Relaxed surfaces of GaFe2Ni (F-43m)

Miller indices refer to the conventional cell with roughly a = 5.8 Å. A slab's termination, or an adsorbate's site, needn't be the most stable one. Unless it was free, the lattice is the bulk crystal's, which may come from another functional.

A (110) slab (10 Fe, 5 Ga and 5 Ni atoms, net moment 26.2 μB), relaxed in RPBE:
20
Lattice="4.1111 0 0 0 5.814 0 0 0 22.3623" pbc="T T F"
Ga 0 5.769 6.917
Fe 2.056 1.414 7.073
Fe 0 2.926 7.103
Ni 2.056 4.362 7.173
Fe 2.056 0.019 9.129
Ni 0 1.455 9.105
Fe 0 4.379 9.108
Ga 2.056 2.907 9.153
Ga 0 0.016 11.181
Fe 2.056 1.465 11.181
Fe 0 2.914 11.181
Ni 2.056 4.377 11.181
Fe 2.056 0.019 13.234
Ga 2.056 2.907 13.21
Ni 0 1.455 13.258
Fe 0 4.379 13.255
Ni 2.056 4.362 15.189
Fe 2.056 1.414 15.289
Fe 0 2.926 15.259
Ga 0 5.769 15.445

A (110) slab with C added as an adsorbate (1 C, 20 Fe, 10 Ga and 10 Ni atoms, net moment 51.3 μB), relaxed in RPBE with the first 24 atoms held:
41
Lattice="4.1111 5.814 0 -4.1111 5.814 0 0 0 22.3623" pbc="T T F"
Ga 0 5.769 5.667
Ga 0 11.583 5.667
Fe -2.056 7.228 5.823
Fe 2.056 7.228 5.823
Fe 0 2.926 5.853
Ni -2.056 4.362 5.923
Ni 2.056 4.362 5.923
Fe 0 8.74 5.853
Ni 0 1.455 7.855
Ga -2.056 2.907 7.903
Ga 2.056 2.907 7.903
Fe 0 4.379 7.858
Fe -2.056 5.833 7.879
Fe 2.056 5.833 7.879
Ni 0 7.269 7.855
Fe 0 10.193 7.858
Ga 0 0.016 9.931
Fe 0 2.914 9.931
Ni -2.056 4.377 9.931
Ni 2.056 4.377 9.931
Ga 0 5.83 9.931
Fe -2.056 7.279 9.931
Fe 2.056 7.279 9.931
Fe 0 8.728 9.931
Ga -2.055 2.913 11.935
Fe -2.057 5.79 11.937
Ni 0.024 1.459 12.028
Ga 2.055 2.924 11.975
Fe 0.018 4.381 12.033
Fe 2.054 5.868 11.981
Ni -0.026 7.275 12.026
Fe -0.021 10.194 12.034
Ni -2.066 4.294 13.927
Fe -2.068 7.017 14.02
Fe 2.046 7.369 14.038
Fe 0.11 2.905 14.074
Ni 2.043 4.651 14.078
Fe -0.128 8.721 14.073
Ga -0.026 5.798 14.216
Ga 0.003 11.609 14.221
C 2.047 2.9 14.59

A (110) slab with O added as an adsorbate (20 Fe, 10 Ga, 10 Ni and 1 O atoms, net moment 52.5 μB), relaxed in RPBE with the first 24 atoms held:
41
Lattice="4.1111 5.814 0 -4.1111 5.814 0 0 0 22.3623" pbc="T T F"
Ga 0 5.769 5.667
Ga 0 11.583 5.667
Fe -2.056 7.228 5.823
Fe 2.056 7.228 5.823
Fe 0 2.926 5.853
Ni -2.056 4.362 5.923
Ni 2.056 4.362 5.923
Fe 0 8.74 5.853
Ni 0 1.455 7.855
Ga -2.056 2.907 7.903
Ga 2.056 2.907 7.903
Fe 0 4.379 7.858
Fe -2.056 5.833 7.879
Fe 2.056 5.833 7.879
Ni 0 7.269 7.855
Fe 0 10.193 7.858
Ga 0 0.016 9.931
Fe 0 2.914 9.931
Ni -2.056 4.377 9.931
Ni 2.056 4.377 9.931
Ga 0 5.83 9.931
Fe -2.056 7.279 9.931
Fe 2.056 7.279 9.931
Fe 0 8.728 9.931
Ni 0.012 1.465 12.018
Ga -2.03 2.91 11.962
Fe 0.013 4.378 12.012
Fe 2.07 5.811 11.99
Fe -2.047 5.851 11.987
Ni 0.013 7.281 11.993
Ga -2.046 8.724 11.95
Fe 0.009 10.175 11.994
Ni -2.043 4.381 13.924
Ni 2.049 4.366 14.001
Fe 2.071 7.228 14.02
Fe 0.066 8.732 14.021
Fe -0.055 2.938 14.103
Ga -0.02 5.841 14.137
Fe -2.08 7.283 14.106
Ga 0.003 11.557 14.14
O 1.506 2.904 15.187

A (110) slab with O added as an adsorbate (20 Fe, 10 Ga, 10 Ni and 1 O atoms, net moment 52.8 μB), relaxed in RPBE with the first 24 atoms held:
41
Lattice="4.1111 5.814 0 -4.1111 5.814 0 0 0 22.3623" pbc="T T F"
Ga 0 5.769 5.667
Ga 0 11.583 5.667
Fe -2.056 7.228 5.823
Fe 2.056 7.228 5.823
Fe 0 2.926 5.853
Ni -2.056 4.362 5.923
Ni 2.056 4.362 5.923
Fe 0 8.74 5.853
Ni 0 1.455 7.855
Ga -2.056 2.907 7.903
Ga 2.056 2.907 7.903
Fe 0 4.379 7.858
Fe -2.056 5.833 7.879
Fe 2.056 5.833 7.879
Ni 0 7.269 7.855
Fe 0 10.193 7.858
Ga 0 0.016 9.931
Fe 0 2.914 9.931
Ni -2.056 4.377 9.931
Ni 2.056 4.377 9.931
Ga 0 5.83 9.931
Fe -2.056 7.279 9.931
Fe 2.056 7.279 9.931
Fe 0 8.728 9.931
Ga -2.056 2.912 11.947
Ga 2.056 2.91 11.947
Ni -0.012 1.47 12.016
Fe -0.01 4.363 12.017
Fe -2.056 5.845 11.98
Fe 2.056 5.814 11.97
Ni 0.012 7.284 12.016
Fe 0.01 10.177 12.017
Ni 2.056 4.32 13.931
Ni -2.056 4.494 13.982
Fe -2.056 7.282 14.026
Fe -0.057 2.923 14.11
Fe 2.056 7.177 14.06
Fe 0.057 8.737 14.11
Ga 0.017 5.794 14.152
Ga 4.094 5.794 14.152
O 2.056 8.714 15.096

A (110) slab (20 Fe, 10 Ga and 10 Ni atoms, net moment 52.3 μB), relaxed in RPBE with the first 24 atoms held:
40
Lattice="4.1111 5.814 0 -4.1111 5.814 0 0 0 22.3623" pbc="T T F"
Ga 0 5.769 5.667
Ga 0 11.583 5.667
Fe -2.056 7.228 5.823
Fe 2.056 7.228 5.823
Fe 0 2.926 5.853
Ni -2.056 4.362 5.923
Ni 2.056 4.362 5.923
Fe 0 8.74 5.853
Ni 0 1.455 7.855
Ga -2.056 2.907 7.903
Ga 2.056 2.907 7.903
Fe 0 4.379 7.858
Fe -2.056 5.833 7.879
Fe 2.056 5.833 7.879
Ni 0 7.269 7.855
Fe 0 10.193 7.858
Ga 0 0.016 9.931
Fe 0 2.914 9.931
Ni -2.056 4.377 9.931
Ni 2.056 4.377 9.931
Ga 0 5.83 9.931
Fe -2.056 7.279 9.931
Fe 2.056 7.279 9.931
Fe 0 8.728 9.931
Ni 0.001 1.454 12.009
Ga -2.054 2.907 11.96
Fe 0.002 4.379 12.004
Fe -2.055 5.834 11.983
Fe 2.056 5.834 11.984
Ni 0.002 7.269 12.006
Ga -2.054 8.721 11.96
Fe 0.001 10.193 12.004
Ni -2.058 4.367 13.936
Ni 2.055 4.363 13.937
Fe -0.002 2.928 14.009
Fe -2.06 7.231 14.038
Fe 2.056 7.231 14.036
Fe 0.001 8.741 14.008
Ga -0.001 5.775 14.192
Ga -0.003 11.585 14.197
